Relaxed structures from a DFT study of these cases:
- Ti on In's site with added H near the interface of amorphous HfO2 on amorphous In2O3
- Ti on In's site near the interface of amorphous HfO2 on amorphous In2O3

They can include metastable forms and reference structures, such as a clean host or a free molecule. Learned potentials proposed many of the starting structures, and made any amorphous part.

A periodic cell (Hf40In51O158Ti, charge +2, net moment 1 μB), relaxed in r2SCAN:
250
Lattice="11 0 0 0 11 0 0 0 26.2338" pbc="T T T"
O 10.87 9.476 0.028
Hf 7.71 8.136 0.208
Hf 5.558 5.469 0.324
O 9.512 7.167 0.311
O 5.829 9.476 0.267
O 10.96 4.547 0.455
In 1.825 5.622 0.507
In 9.783 0.2 0.599
O 1.074 0.782 0.557
O 3.869 6.432 0.596
O 7.718 0.872 0.718
O 2.7 3.639 0.989
O 2.705 9.56 1.191
In 0.748 2.801 1.258
In 5.755 0.342 1.396
In 4.366 8.296 1.41
O 3.795 1.24 1.595
O 6.488 7.221 1.674
O 8.633 9.378 1.678
O 9.897 1.95 1.849
In 10.646 8.391 1.914
In 7.94 2.88 2.025
O 5.589 4.607 2.109
O 1.464 7.232 2.108
In 2.137 0.156 2.457
O 6.124 2.022 2.635
In 4.202 3.055 2.689
O 1.081 5.097 2.863
O 8.26 4.742 3.023
O 0.214 10.219 3.098
O 1.391 2.051 3.209
O 5.654 10.183 3.255
In 6.517 5.947 3.446
O 4.268 7.554 3.422
In 7.497 9.166 3.372
In 10.132 5.421 3.584
O 9.969 7.528 3.74
In 10.323 1.454 3.872
In 2.464 6.499 3.874
O 8.289 2.017 4.085
O 3.517 4.52 4.161
O 2.705 10.606 4.501
In 6.38 0.967 4.567
O 4.39 2.014 4.645
O 10.473 3.503 4.617
In 1.589 3.671 4.624
O 7.142 7.575 4.564
In 4.28 9.101 4.884
O 7.908 10.426 4.985
In 0.826 9.657 5.078
O 2.273 8.104 5.329
O 6.444 5.002 5.401
In 8.339 3.613 5.487
O 1.322 5.625 5.584
O 10.723 0.536 5.681
O 9.261 5.539 5.67
In 8.95 7.57 5.703
In 4.816 3.726 5.81
In 3.249 0.908 6.135
O 6.748 2.389 6.219
O 5.145 10.709 6.188
O 1.875 2.6 6.383
O 10.374 8.94 6.486
O 4.655 7.941 6.689
In 9.011 10.618 6.689
In 10.792 5.025 7.029
In 2.671 6.764 7.035
In 6.057 6.348 7.093
O 4.218 5.226 7.222
O 7.549 7.929 7.262
O 9.671 3.178 7.386
In 0.376 1.662 7.493
O 4.248 2.379 7.469
O 1.921 10.923 7.565
In 6.056 1.407 7.885
In 5.74 9.355 7.935
O 1.599 5.061 8.144
O 7.468 10.791 8.225
O 10.107 6.536 8.323
O 10.213 0.159 8.365
In 2.999 3.647 8.547
O 7.291 5.237 8.597
O 1.754 7.719 8.619
In 0.418 9.277 8.554
O 4.745 0.019 8.98
In 8.286 7.213 9.129
O 1.519 2.215 9.326
In 8.715 3.57 9.325
O 5.888 7.742 9.291
In 2.672 0.394 9.564
O 6.667 2.458 9.59
In 0.74 6.088 9.742
O 9.601 8.919 9.686
O 10.473 4.401 9.985
In 8.848 10.935 9.989
O 4.048 4.31 10.174
In 6.043 4.526 10.168
O 1.375 10.018 10.388
O 9.374 1.898 10.613
In 5.552 0.82 10.841
In 0.378 2.902 11.101
O 6.105 9.787 11.107
O 7.851 7.425 11.184
Ti 5.57 7.972 11.159
O 3.596 1.225 11.271
O 7.812 4.352 11.319
O 3.725 7.598 11.253
O 1.687 4.829 11.518
O 0.509 7.219 11.457
O 5.714 6.034 11.666
In 9.701 8.303 11.797
In 2.008 8.691 11.844
In 3.664 5.449 11.995
O 8.892 10.272 12.009
O 6.826 1.129 12.363
In 8.269 2.647 12.42
In 7.612 5.993 12.746
O 1.022 1.69 12.752
O 10.218 3.713 12.856
In 3.053 2.257 13.022
In 0.224 5.533 12.955
O 4.477 3.722 13.09
O 5.863 8.364 13.17
In 7.013 10.154 13.16
O 0.19 9.082 13.282
O 9.494 6.823 13.376
O 3.146 9.102 13.524
In 10.139 10.821 13.638
O 9.247 1.621 14
O 3.922 6.108 14.12
O 7.154 3.394 14.166
O 1.569 4.012 14.222
O 3.653 1.007 14.572
Hf 0.138 2.659 14.551
O 6.705 5.937 14.601
O 8.747 9.357 14.599
Hf 4.5 8.082 14.719
Hf 5.401 4.264 14.827
O 0.753 6.442 14.778
In 2.206 10.451 14.772
O 6.844 0.305 15.092
O 0.468 0.555 15.135
Hf 10.436 7.985 15.145
Hf 2.42 5.501 15.529
Hf 7.926 2.18 15.624
O 9.667 3.605 15.648
O 1.184 8.85 15.699
O 6.207 8.421 15.797
O 3.577 3.842 15.915
O 3.831 9.756 16.061
Hf 4.897 0.609 16.187
O 9.182 6.505 16.245
O 5.887 2.58 16.273
O 3.347 7.188 16.327
O 9.119 0.761 16.55
Hf 7.118 6.801 16.47
Hf 8.018 10.022 16.468
O 0.908 2.464 16.573
O 5.676 5.326 16.728
O 9.969 9.248 16.846
Hf 9.384 4.715 17.278
Hf 0.086 0.807 17.386
O 1.752 5.065 17.383
Hf 2.26 8.543 17.363
O 8.032 3.206 17.478
O 6.233 10.708 17.467
O 3.631 1.157 17.62
Hf 2.565 3.126 17.651
O 7.777 8.341 17.776
O 1.461 10.416 17.879
Hf 6.238 3.963 18.026
O 0.66 7.489 18.125
O 7.641 5.593 18.258
O 4.392 3.423 18.564
O 10.607 4.451 18.781
Hf 9.902 8.605 18.803
O 8.476 10.355 18.796
O 1.478 1.683 18.942
O 10.057 1.563 19.02
Hf 6.556 9.662 19.123
O 3.148 9.039 19.19
Hf 2.902 0.149 19.368
Hf 1.205 5.829 19.366
O 5.816 7.829 19.39
O 2.119 3.89 19.648
O 3.146 6.251 19.604
O 9.055 7.179 19.904
O 4.946 10.711 19.904
Hf 0.222 2.928 20.128
O 6.121 4.458 20.1
Hf 7.134 6.391 20.219
O 10.485 9.88 20.249
Hf 8.937 0.574 20.412
Hf 4.072 3.665 20.529
Hf 4.014 7.673 20.517
O 7.197 1.779 20.589
O 0.508 7.405 20.661
O 3.655 1.693 20.785
O 7.18 10.219 21.053
O 0.271 4.897 21.195
O 1.918 10.737 21.209
O 9.577 2.463 21.336
O 8.42 5.12 21.298
Hf 5.611 0.764 21.522
O 5.468 6.645 21.53
Hf 0.835 9.086 21.734
Hf 7.443 3.47 21.826
Hf 9.898 6.514 21.838
O 1.084 2.454 21.996
O 3.188 4.709 22.009
O 7.801 7.571 22.004
O 2.782 8.055 22.066
O 5.366 2.836 22.155
O 9.321 0.099 22.366
O 10.012 8.501 22.654
O 4.255 10.907 22.733
Hf 2.466 1.04 22.817
Hf 8.046 9.537 22.879
Hf 1.313 4.425 23.019
O 6.462 4.759 23.219
O 0.647 6.434 23.23
Hf 10.237 1.757 23.267
Hf 6.481 6.781 23.382
O 6.787 0.301 23.517
O 8.224 2.773 23.512
Hf 4.446 4.366 23.619
O 6.166 8.81 23.657
O 0.812 0.561 23.812
O 3.005 2.786 23.826
O 1.153 9 23.843
O 9.211 6.257 23.921
O 10.777 3.613 24.036
O 4.561 6.402 24.009
Hf 2.626 7.286 24.013
O 2.485 5.198 24.537
Hf 5.03 10.288 24.529
Hf 10.47 7.838 24.696
O 8.591 9.004 24.809
O 3.136 0.382 24.887
O 9.36 1.104 25.007
O 3.531 8.876 24.95
Hf 7.43 1.749 25.076
In 9.396 4.691 25.307
O 6.88 6.554 25.442
O 4.971 3.866 25.528
O 5.484 1.114 25.575
O 1.28 7.344 25.642
Hf 1.789 10.036 25.567
In 3.568 2.204 25.867
O 7.829 3.583 26.183

A periodic cell (Hf40In51O158Ti, charge +2, net moment 1 μB), relaxed in r2SCAN:
250
Lattice="11 0 0 0 11 0 0 0 26.2338" pbc="T T T"
O 10.894 9.509 0.021
Hf 5.437 5.483 0.214
Hf 7.736 8.203 0.241
O 9.524 7.198 0.291
O 5.841 9.504 0.256
O 10.963 4.588 0.409
In 9.831 0.245 0.614
O 1.099 0.851 0.557
O 3.82 6.513 0.602
O 7.732 0.897 0.74
In 1.738 5.743 0.683
O 2.728 3.71 0.984
O 2.804 9.69 1.13
In 5.75 0.372 1.397
In 0.776 2.913 1.371
In 4.363 8.345 1.452
O 3.805 1.3 1.597
O 8.676 9.421 1.7
O 6.573 7.439 1.835
O 9.929 1.996 1.862
In 10.674 8.404 1.934
In 7.956 2.857 2.001
O 5.588 4.686 2.02
O 1.425 7.311 2.161
In 2.154 0.175 2.452
O 6.122 2.071 2.643
In 4.224 3.109 2.671
O 1.016 4.803 2.873
O 8.271 4.68 3.07
O 0.214 10.246 3.111
O 1.389 1.986 3.271
In 7.444 9.054 3.344
O 5.651 10.197 3.257
In 6.542 5.931 3.406
O 4.23 7.544 3.426
In 10.158 5.397 3.602
O 9.858 7.504 3.724
In 2.376 6.492 3.807
In 10.333 1.419 3.879
O 8.292 1.925 4.067
O 3.523 4.517 4.155
O 2.713 10.585 4.51
In 6.391 0.922 4.557
O 4.396 1.977 4.646
In 1.59 3.636 4.622
O 7.048 7.518 4.663
O 10.442 3.45 4.763
In 4.253 9.067 4.885
O 7.88 10.314 5.006
In 0.827 9.64 5.065
O 6.434 4.915 5.34
O 2.256 8.088 5.341
In 8.318 3.578 5.422
O 1.29 5.622 5.538
O 10.742 0.518 5.704
O 9.203 5.538 5.669
In 8.927 7.581 5.698
In 4.798 3.682 5.799
In 3.253 0.89 6.132
O 6.776 2.33 6.225
O 5.131 10.678 6.224
O 1.908 2.604 6.413
O 10.375 8.926 6.489
O 4.65 7.912 6.693
In 9.018 10.616 6.671
In 6.086 6.332 6.923
In 10.767 4.987 6.955
In 2.662 6.733 7
O 4.226 5.208 7.19
O 7.515 7.932 7.296
In 0.377 1.676 7.489
O 4.264 2.343 7.495
O 9.681 3.163 7.459
O 1.954 10.922 7.602
In 6.083 1.409 7.926
In 5.751 9.364 7.874
O 1.565 5.032 8.11
O 10.085 6.481 8.288
O 7.493 10.789 8.251
O 10.243 0.149 8.353
In 2.99 3.639 8.512
In 0.46 9.29 8.529
O 7.253 5.282 8.574
O 1.752 7.695 8.597
O 4.803 0.019 9.097
In 8.302 7.202 9.111
O 1.506 2.221 9.336
In 8.732 3.608 9.339
O 5.828 7.91 9.372
In 2.683 0.41 9.588
O 6.666 2.48 9.621
In 0.715 6.09 9.688
O 9.635 8.905 9.667
In 8.907 10.958 9.961
O 4.032 4.319 10.145
In 6.026 4.529 10.121
O 10.435 4.466 10.116
O 1.398 10.008 10.398
O 9.402 1.914 10.619
In 5.482 0.897 10.937
In 0.384 2.896 11.104
Ti 5.494 7.889 11.148
O 7.835 7.437 11.156
O 3.525 1.301 11.321
O 7.792 4.354 11.308
O 3.662 7.496 11.283
O 0.517 7.184 11.436
O 5.756 9.756 11.456
O 1.685 4.743 11.555
O 5.702 6.013 11.668
In 9.711 8.29 11.762
In 2.006 8.668 11.85
In 3.645 5.385 11.999
O 8.912 10.261 11.969
O 6.912 1.1 12.304
In 8.294 2.667 12.425
In 7.628 5.982 12.71
O 0.907 1.585 12.766
O 10.214 3.702 12.9
In 0.198 5.526 12.907
In 2.958 2.293 13.108
O 4.478 3.686 13.092
O 5.929 8.408 13.175
In 7.123 10.207 13.244
O 0.218 9.076 13.251
O 9.488 6.839 13.35
O 3.162 9.09 13.531
In 10.291 10.903 13.471
O 9.232 1.584 14.01
O 3.91 6.089 14.127
O 7.152 3.377 14.163
O 1.612 3.894 14.211
O 6.698 5.941 14.549
O 3.639 0.988 14.585
Hf 0.099 2.639 14.594
O 8.789 9.395 14.587
O 0.74 6.391 14.742
Hf 5.402 4.259 14.815
Hf 4.428 8.068 14.782
In 2.205 10.43 14.803
O 6.852 0.317 15.098
Hf 10.435 7.994 15.125
O 0.464 0.532 15.161
Hf 2.405 5.465 15.52
Hf 7.925 2.179 15.637
O 9.645 3.603 15.661
O 6.194 8.401 15.708
O 1.195 8.804 15.696
O 3.583 3.83 15.914
O 3.823 9.728 16.088
Hf 4.895 0.616 16.203
O 9.181 6.498 16.218
O 5.886 2.571 16.273
O 3.329 7.162 16.334
Hf 7.132 6.799 16.439
Hf 8.052 10.033 16.471
O 9.123 0.774 16.579
O 0.886 2.462 16.592
O 5.689 5.329 16.696
O 9.97 9.215 16.851
Hf 9.372 4.722 17.297
Hf 0.089 0.795 17.407
O 1.744 5.052 17.373
Hf 2.249 8.521 17.403
O 6.238 10.697 17.45
O 8.023 3.207 17.494
O 3.622 1.147 17.618
Hf 2.56 3.113 17.66
O 7.722 8.343 17.724
O 1.461 10.389 17.881
Hf 6.235 3.978 18.024
O 0.658 7.469 18.135
O 7.636 5.607 18.244
O 4.393 3.418 18.551
O 10.602 4.45 18.783
Hf 9.926 8.599 18.83
O 8.486 10.326 18.789
O 1.478 1.663 18.945
O 10.056 1.558 19.024
Hf 6.554 9.649 19.114
O 3.147 9.021 19.215
Hf 2.905 0.131 19.39
Hf 1.205 5.815 19.385
O 5.81 7.824 19.417
O 2.119 3.877 19.634
O 3.146 6.255 19.592
O 9.032 7.193 19.892
O 4.952 10.711 19.886
Hf 0.221 2.92 20.137
O 6.112 4.47 20.089
Hf 7.119 6.394 20.248
O 10.499 9.885 20.251
Hf 8.929 0.571 20.41
Hf 4.077 3.645 20.521
O 7.194 1.775 20.57
Hf 4.018 7.645 20.556
O 0.49 7.405 20.661
O 3.649 1.677 20.781
O 7.183 10.212 21.036
O 0.284 4.899 21.184
O 1.924 10.719 21.212
O 9.568 2.465 21.329
O 8.425 5.114 21.287
Hf 5.617 0.75 21.524
O 5.473 6.643 21.587
Hf 7.453 3.458 21.819
Hf 0.843 9.075 21.755
Hf 9.881 6.519 21.852
O 1.079 2.445 21.987
O 3.194 4.709 21.969
O 7.803 7.57 21.994
O 5.368 2.833 22.133
O 2.768 8.007 22.09
O 9.316 0.101 22.354
O 10.006 8.509 22.653
O 4.254 10.889 22.714
Hf 2.473 1.041 22.817
Hf 8.039 9.542 22.881
Hf 1.308 4.428 23.026
O 6.481 4.746 23.218
Hf 10.231 1.751 23.271
O 0.563 6.413 23.264
Hf 6.574 6.755 23.45
O 6.776 0.292 23.487
O 8.213 2.739 23.491
Hf 4.44 4.374 23.584
O 6.182 8.789 23.666
O 0.813 0.557 23.807
O 2.984 2.803 23.805
O 1.161 8.996 23.845
O 9.089 6.285 23.91
O 10.746 3.623 24.003
O 4.642 6.37 24.132
Hf 2.645 7.285 24.064
O 2.515 5.217 24.471
Hf 5.043 10.286 24.529
Hf 10.468 7.862 24.707
O 8.596 9.034 24.808
O 3.148 0.41 24.851
O 3.543 8.894 24.934
O 9.356 1.087 25
Hf 7.432 1.755 25.086
In 9.396 4.718 25.297
O 4.962 3.829 25.482
O 6.877 6.579 25.548
O 5.491 1.113 25.568
O 1.28 7.35 25.632
Hf 1.799 10.076 25.568
In 3.523 2.22 25.87
O 7.859 3.562 26.154

A periodic cell (Hf40In51O158Ti, charge +3), relaxed in r2SCAN:
250
Lattice="11 0 0 0 11 0 0 0 26.2338" pbc="T T T"
O 10.878 9.51 0.024
Hf 7.711 8.17 0.243
Hf 5.515 5.515 0.293
O 9.514 7.187 0.3
O 5.833 9.49 0.265
O 10.954 4.584 0.42
In 9.824 0.248 0.632
O 1.075 0.852 0.558
O 3.833 6.482 0.555
O 7.731 0.885 0.743
In 1.754 5.716 0.664
O 2.716 3.7 0.991
O 2.787 9.704 1.129
In 5.741 0.361 1.4
In 0.763 2.909 1.368
In 4.314 8.322 1.413
O 3.798 1.296 1.597
O 6.489 7.252 1.688
O 8.651 9.376 1.704
O 9.913 2.004 1.878
In 10.696 8.379 1.919
In 7.937 2.863 2.019
O 5.585 4.638 2.067
O 1.476 7.315 2.123
In 2.14 0.184 2.455
O 6.115 2.043 2.654
In 4.21 3.096 2.683
O 1.01 4.812 2.877
O 8.238 4.678 3.127
O 0.194 10.245 3.082
O 1.379 1.993 3.271
O 5.645 10.19 3.258
In 6.474 5.958 3.433
O 4.253 7.52 3.399
In 7.48 9.149 3.371
In 10.146 5.397 3.597
In 2.373 6.484 3.791
O 9.96 7.511 3.756
In 10.326 1.448 3.895
O 8.283 1.935 4.082
O 3.521 4.527 4.161
O 2.695 10.585 4.499
In 6.363 0.949 4.574
In 1.594 3.641 4.618
O 7.11 7.564 4.582
O 4.373 1.996 4.651
O 10.442 3.469 4.786
In 4.239 9.068 4.838
In 0.802 9.617 5.024
O 7.851 10.363 5.044
O 2.248 8.087 5.309
In 8.271 3.622 5.38
O 6.393 4.983 5.377
O 1.302 5.625 5.543
O 10.752 0.514 5.695
O 9.188 5.54 5.67
In 8.935 7.575 5.694
In 4.785 3.697 5.814
In 3.239 0.891 6.124
O 6.737 2.382 6.222
O 5.116 10.696 6.186
O 1.911 2.612 6.41
O 10.368 8.935 6.487
O 4.647 7.912 6.632
In 9.03 10.636 6.673
In 10.768 4.956 6.917
In 6.043 6.332 7.023
In 2.642 6.74 6.982
O 4.192 5.205 7.228
O 7.511 7.941 7.281
In 0.38 1.684 7.481
O 4.253 2.333 7.517
O 9.707 3.151 7.474
O 1.948 10.933 7.601
In 5.771 9.385 7.775
In 6.088 1.444 7.95
O 1.541 5.019 8.115
O 10.09 6.472 8.243
O 7.487 10.803 8.246
O 10.247 0.156 8.352
In 2.99 3.656 8.515
In 0.46 9.296 8.503
O 7.24 5.321 8.618
O 1.746 7.697 8.593
In 8.335 7.195 9.083
O 4.801 10.987 9.078
O 5.724 7.861 9.23
O 1.504 2.237 9.348
In 8.733 3.595 9.325
In 2.668 0.429 9.569
O 6.791 2.542 9.553
In 0.682 6.088 9.661
O 9.629 8.898 9.656
In 8.914 10.972 9.95
O 4.037 4.299 10.168
In 6.032 4.486 10.154
O 10.377 4.504 10.174
O 1.363 10.034 10.375
O 9.43 1.91 10.646
In 5.448 0.614 10.977
Ti 5.509 7.884 10.985
In 0.377 2.909 11.101
O 7.773 7.469 11.129
O 3.536 1.218 11.342
O 3.663 7.548 11.26
O 7.761 4.352 11.37
O 0.492 7.172 11.418
O 1.668 4.731 11.553
O 5.877 9.598 11.598
O 5.677 6.074 11.652
In 9.688 8.289 11.746
In 1.973 8.669 11.79
In 3.618 5.421 11.965
O 8.952 10.277 11.957
O 6.891 1.105 12.252
In 8.303 2.649 12.428
In 7.593 5.992 12.697
O 0.924 1.569 12.768
O 10.22 3.687 12.925
In 0.17 5.528 12.886
In 2.987 2.296 13.08
O 4.467 3.741 13.113
O 0.223 9.051 13.232
In 7.21 10.272 13.249
O 9.447 6.842 13.328
In 10.375 10.917 13.415
O 3.118 9.151 13.477
O 6.092 8.49 13.856
O 9.244 1.542 14.009
O 3.677 6.203 14.022
O 7.174 3.296 14.195
O 1.629 3.869 14.203
O 6.6 5.875 14.512
O 3.686 0.996 14.573
Hf 0.113 2.628 14.594
O 8.855 9.413 14.604
Hf 4.209 8.054 14.728
Hf 5.433 4.147 14.843
O 0.683 6.349 14.765
In 2.213 10.486 14.803
O 6.907 0.294 15.115
Hf 10.435 7.985 15.124
O 0.475 0.539 15.177
O 6.269 8.409 15.343
Hf 2.368 5.421 15.507
Hf 7.964 2.123 15.664
O 9.657 3.541 15.69
O 1.199 8.837 15.695
O 3.594 3.823 15.917
O 3.821 9.698 16.091
Hf 4.917 0.619 16.221
O 9.121 6.392 16.162
O 5.896 2.527 16.285
Hf 7.139 6.694 16.382
O 3.329 7.122 16.351
Hf 8.106 10.009 16.492
O 9.191 0.729 16.622
O 0.933 2.48 16.59
O 5.703 5.254 16.699
O 9.858 8.931 16.917
Hf 9.375 4.68 17.311
Hf 0.126 0.849 17.444
O 1.76 5.028 17.383
Hf 2.288 8.538 17.403
O 8.035 3.161 17.522
O 7.233 8.366 17.461
O 6.298 10.812 17.471
O 3.577 1.092 17.596
Hf 2.59 3.11 17.678
O 1.316 10.312 17.996
Hf 6.26 3.939 18.062
O 0.761 7.422 18.109
O 7.644 5.596 18.224
O 4.427 3.347 18.573
O 10.621 4.447 18.786
O 8.534 10.16 18.786
O 10.056 1.563 19.036
O 1.494 1.669 18.961
Hf 10.174 8.613 18.968
Hf 6.542 9.665 19.099
O 3.195 9.041 19.192
Hf 2.916 0.138 19.435
Hf 1.249 5.798 19.369
O 5.819 7.864 19.491
O 2.149 3.877 19.641
O 3.174 6.261 19.6
O 8.989 7.301 19.804
O 4.967 10.744 19.891
O 6.127 4.48 20.09
Hf 0.227 2.931 20.157
Hf 7.13 6.418 20.246
Hf 8.94 0.545 20.422
O 10.53 9.989 20.373
Hf 4.105 3.649 20.546
O 7.212 1.793 20.572
O 0.437 7.505 20.581
Hf 4.027 7.656 20.576
O 3.65 1.685 20.806
O 7.203 10.231 21.023
O 0.306 4.937 21.166
O 1.963 10.719 21.238
O 9.583 2.466 21.337
O 8.46 5.136 21.252
Hf 5.645 0.766 21.544
O 5.468 6.624 21.568
Hf 7.477 3.479 21.822
Hf 0.868 9.108 21.824
Hf 9.89 6.547 21.86
O 1.098 2.471 21.991
O 3.208 4.713 21.978
O 7.816 7.564 21.99
O 5.391 2.841 22.136
O 2.755 8.033 22.089
O 9.278 0.139 22.385
O 10.005 8.531 22.669
O 4.265 10.91 22.725
Hf 2.497 1.072 22.832
Hf 8.035 9.557 22.892
Hf 1.325 4.453 23.018
O 6.489 4.771 23.196
O 0.624 6.466 23.19
Hf 10.239 1.771 23.284
Hf 6.53 6.783 23.424
O 6.779 0.31 23.495
O 8.222 2.771 23.507
Hf 4.454 4.401 23.614
O 6.159 8.819 23.626
O 0.819 0.561 23.788
O 3.013 2.822 23.816
O 9.18 6.279 23.899
O 1.158 9.013 23.881
O 10.763 3.648 23.996
O 4.608 6.415 24.066
Hf 2.633 7.295 24.075
O 2.508 5.225 24.483
Hf 5.035 10.299 24.538
Hf 10.459 7.871 24.723
O 8.567 9.018 24.811
O 3.149 0.437 24.862
O 3.53 8.912 24.95
O 9.37 1.115 25.018
Hf 7.44 1.768 25.098
In 9.397 4.718 25.303
O 4.988 3.88 25.508
O 6.907 6.563 25.466
O 5.497 1.125 25.577
O 1.25 7.317 25.627
Hf 1.789 10.117 25.579
In 3.559 2.251 25.878
O 7.853 3.576 26.177

A periodic cell (Hf40In51O158Ti, charge +3), relaxed in r2SCAN:
250
Lattice="11 0 0 0 11 0 0 0 26.2338" pbc="T T T"
O 10.896 9.519 0.033
Hf 5.449 5.511 0.221
O 9.522 7.211 0.305
Hf 7.729 8.217 0.252
O 5.848 9.52 0.265
O 10.951 4.59 0.424
In 9.825 0.252 0.63
O 1.095 0.859 0.566
O 3.814 6.526 0.582
O 7.732 0.908 0.746
In 1.733 5.739 0.704
O 2.721 3.72 0.99
O 2.807 9.705 1.151
In 5.747 0.385 1.403
In 0.771 2.914 1.371
In 4.359 8.349 1.449
O 3.803 1.314 1.602
O 8.672 9.426 1.716
O 6.551 7.43 1.821
O 9.926 2.004 1.879
In 10.676 8.405 1.942
In 7.953 2.865 2.005
O 5.578 4.696 2.023
O 1.434 7.322 2.163
In 2.155 0.19 2.468
O 6.121 2.079 2.654
In 4.224 3.12 2.676
O 1.01 4.809 2.882
O 8.249 4.677 3.107
O 0.208 10.255 3.106
O 1.383 1.993 3.279
In 7.435 9.075 3.35
O 5.633 10.202 3.264
In 6.505 5.948 3.418
O 4.235 7.531 3.422
In 10.147 5.398 3.601
O 9.888 7.506 3.743
In 2.372 6.492 3.809
In 10.33 1.431 3.894
O 8.289 1.927 4.079
O 3.525 4.519 4.164
O 2.701 10.582 4.516
In 6.38 0.933 4.562
In 1.596 3.637 4.624
O 4.383 1.976 4.653
O 7.059 7.533 4.652
O 10.444 3.462 4.797
In 4.238 9.067 4.866
In 0.805 9.623 5.05
O 7.85 10.324 5.024
O 2.241 8.088 5.335
In 8.282 3.597 5.397
O 6.407 4.933 5.355
O 1.301 5.619 5.545
O 10.739 0.508 5.707
O 9.185 5.533 5.672
In 8.919 7.572 5.7
In 4.791 3.673 5.814
In 3.232 0.885 6.133
O 6.757 2.343 6.239
O 5.121 10.692 6.243
O 1.897 2.605 6.425
O 10.358 8.923 6.492
O 4.637 7.903 6.651
In 9.008 10.616 6.669
In 10.763 4.945 6.92
In 6.054 6.318 6.961
In 2.646 6.729 6.995
O 4.206 5.192 7.215
O 7.498 7.907 7.309
In 0.363 1.661 7.493
O 4.248 2.315 7.511
O 9.682 3.14 7.483
O 1.94 10.916 7.613
In 5.742 9.342 7.837
In 6.057 1.359 7.911
O 1.54 5.013 8.112
O 10.094 6.46 8.247
O 7.475 10.751 8.261
O 10.222 0.135 8.356
In 2.961 3.618 8.496
In 0.448 9.284 8.512
O 7.252 5.237 8.592
O 1.745 7.692 8.6
In 8.335 7.155 9.087
O 4.796 10.961 9.137
O 1.482 2.207 9.344
In 8.726 3.586 9.339
O 5.693 7.783 9.255
In 2.669 0.394 9.593
O 6.624 2.412 9.631
In 0.692 6.079 9.667
O 9.626 8.876 9.664
In 8.894 10.933 9.965
O 4.004 4.269 10.146
In 5.994 4.455 10.098
O 10.375 4.5 10.17
O 1.354 10.013 10.402
O 9.404 1.889 10.623
In 5.452 0.919 10.94
Ti 5.392 7.752 11
In 0.372 2.906 11.092
O 7.778 7.436 11.109
O 3.501 1.299 11.33
O 7.744 4.256 11.305
O 3.58 7.398 11.251
O 0.5 7.151 11.426
O 5.379 9.63 11.441
O 1.647 4.692 11.562
O 5.675 5.976 11.645
In 9.698 8.258 11.751
In 1.968 8.644 11.815
In 3.604 5.318 11.991
O 8.988 10.239 11.986
O 6.965 0.932 12.219
In 8.3 2.579 12.431
In 7.652 5.915 12.62
O 5.791 8.956 12.71
O 0.901 1.565 12.75
O 10.195 3.669 12.92
In 0.171 5.508 12.905
In 2.952 2.272 13.129
O 4.482 3.656 13.076
O 9.46 6.814 13.314
O 0.207 9.03 13.259
In 10.483 10.949 13.344
In 7.336 10.251 13.414
O 3.1 9.157 13.468
O 9.258 1.497 14.023
O 7.122 3.153 14.138
O 3.815 6.114 14.055
O 1.615 3.854 14.201
O 6.762 5.711 14.446
O 3.703 0.99 14.596
Hf 0.081 2.635 14.619
Hf 4.252 8.053 14.726
O 8.838 9.361 14.689
Hf 5.442 4.143 14.798
O 0.725 6.36 14.755
In 2.243 10.468 14.835
O 6.146 8.208 15.098
O 6.93 0.298 15.188
O 0.509 0.551 15.172
Hf 10.452 7.99 15.155
Hf 2.405 5.423 15.506
Hf 7.968 2.158 15.692
O 9.626 3.598 15.673
O 1.211 8.841 15.722
O 3.593 3.801 15.897
O 3.853 9.71 16.118
O 9.133 6.487 16.158
Hf 4.936 0.628 16.251
O 5.906 2.567 16.295
Hf 7.089 6.805 16.251
O 3.325 7.143 16.316
O 9.223 0.796 16.648
O 0.908 2.503 16.602
O 5.693 5.33 16.62
Hf 8.161 10.056 16.578
O 9.929 9.015 16.964
Hf 9.344 4.766 17.305
O 1.8 5.047 17.383
O 7.258 8.422 17.448
Hf 2.317 8.543 17.415
Hf 0.15 0.851 17.459
O 8.024 3.228 17.525
O 6.322 10.871 17.527
O 3.599 1.119 17.617
Hf 2.592 3.116 17.673
Hf 6.243 4.028 18.015
O 1.38 10.332 17.998
O 0.781 7.435 18.124
O 7.617 5.662 18.204
O 4.421 3.415 18.551
O 10.614 4.484 18.763
O 8.55 10.181 18.815
O 1.5 1.679 18.963
Hf 10.2 8.623 18.993
O 10.07 1.567 19.05
Hf 6.55 9.668 19.111
O 3.205 9.031 19.221
Hf 2.927 0.139 19.439
Hf 1.26 5.808 19.37
O 5.824 7.865 19.503
O 2.143 3.885 19.638
O 3.193 6.254 19.619
O 9.012 7.301 19.816
O 4.969 10.739 19.905
Hf 0.224 2.952 20.148
O 6.135 4.501 20.075
Hf 7.139 6.426 20.233
Hf 8.944 0.564 20.433
O 10.555 10.002 20.388
Hf 4.11 3.67 20.527
O 7.22 1.797 20.586
O 0.457 7.519 20.601
Hf 4.042 7.649 20.603
O 3.665 1.702 20.794
O 7.205 10.239 21.034
O 0.309 4.956 21.162
O 1.985 10.722 21.246
O 9.583 2.491 21.338
O 8.461 5.154 21.263
Hf 5.645 0.779 21.539
O 5.49 6.626 21.608
Hf 7.486 3.489 21.818
Hf 0.885 9.12 21.842
Hf 9.889 6.567 21.863
O 1.096 2.483 21.985
O 3.211 4.723 21.97
O 7.83 7.588 21.99
O 5.394 2.867 22.126
O 2.767 8.017 22.12
O 9.282 0.153 22.39
O 10.017 8.548 22.684
O 4.273 10.925 22.731
Hf 2.498 1.082 22.831
Hf 8.04 9.569 22.897
Hf 1.322 4.467 23.015
O 6.513 4.765 23.226
O 0.58 6.46 23.226
Hf 10.243 1.783 23.283
O 6.783 0.313 23.5
O 8.226 2.766 23.499
Hf 6.596 6.771 23.451
Hf 4.464 4.402 23.586
O 6.182 8.809 23.655
O 0.82 0.565 23.776
O 3.013 2.829 23.812
O 9.111 6.305 23.909
O 1.178 9.011 23.9
O 10.762 3.663 23.995
O 4.661 6.39 24.144
Hf 2.66 7.301 24.108
O 2.525 5.236 24.463
Hf 5.05 10.307 24.539
Hf 10.468 7.884 24.734
O 8.59 9.054 24.825
O 3.149 0.437 24.863
O 9.377 1.128 25.022
O 3.553 8.916 24.967
Hf 7.443 1.777 25.094
In 9.397 4.732 25.301
O 4.976 3.857 25.486
O 6.897 6.592 25.544
O 5.499 1.134 25.576
O 1.263 7.322 25.641
Hf 1.809 10.113 25.602
In 3.545 2.249 25.876
O 7.86 3.581 26.164
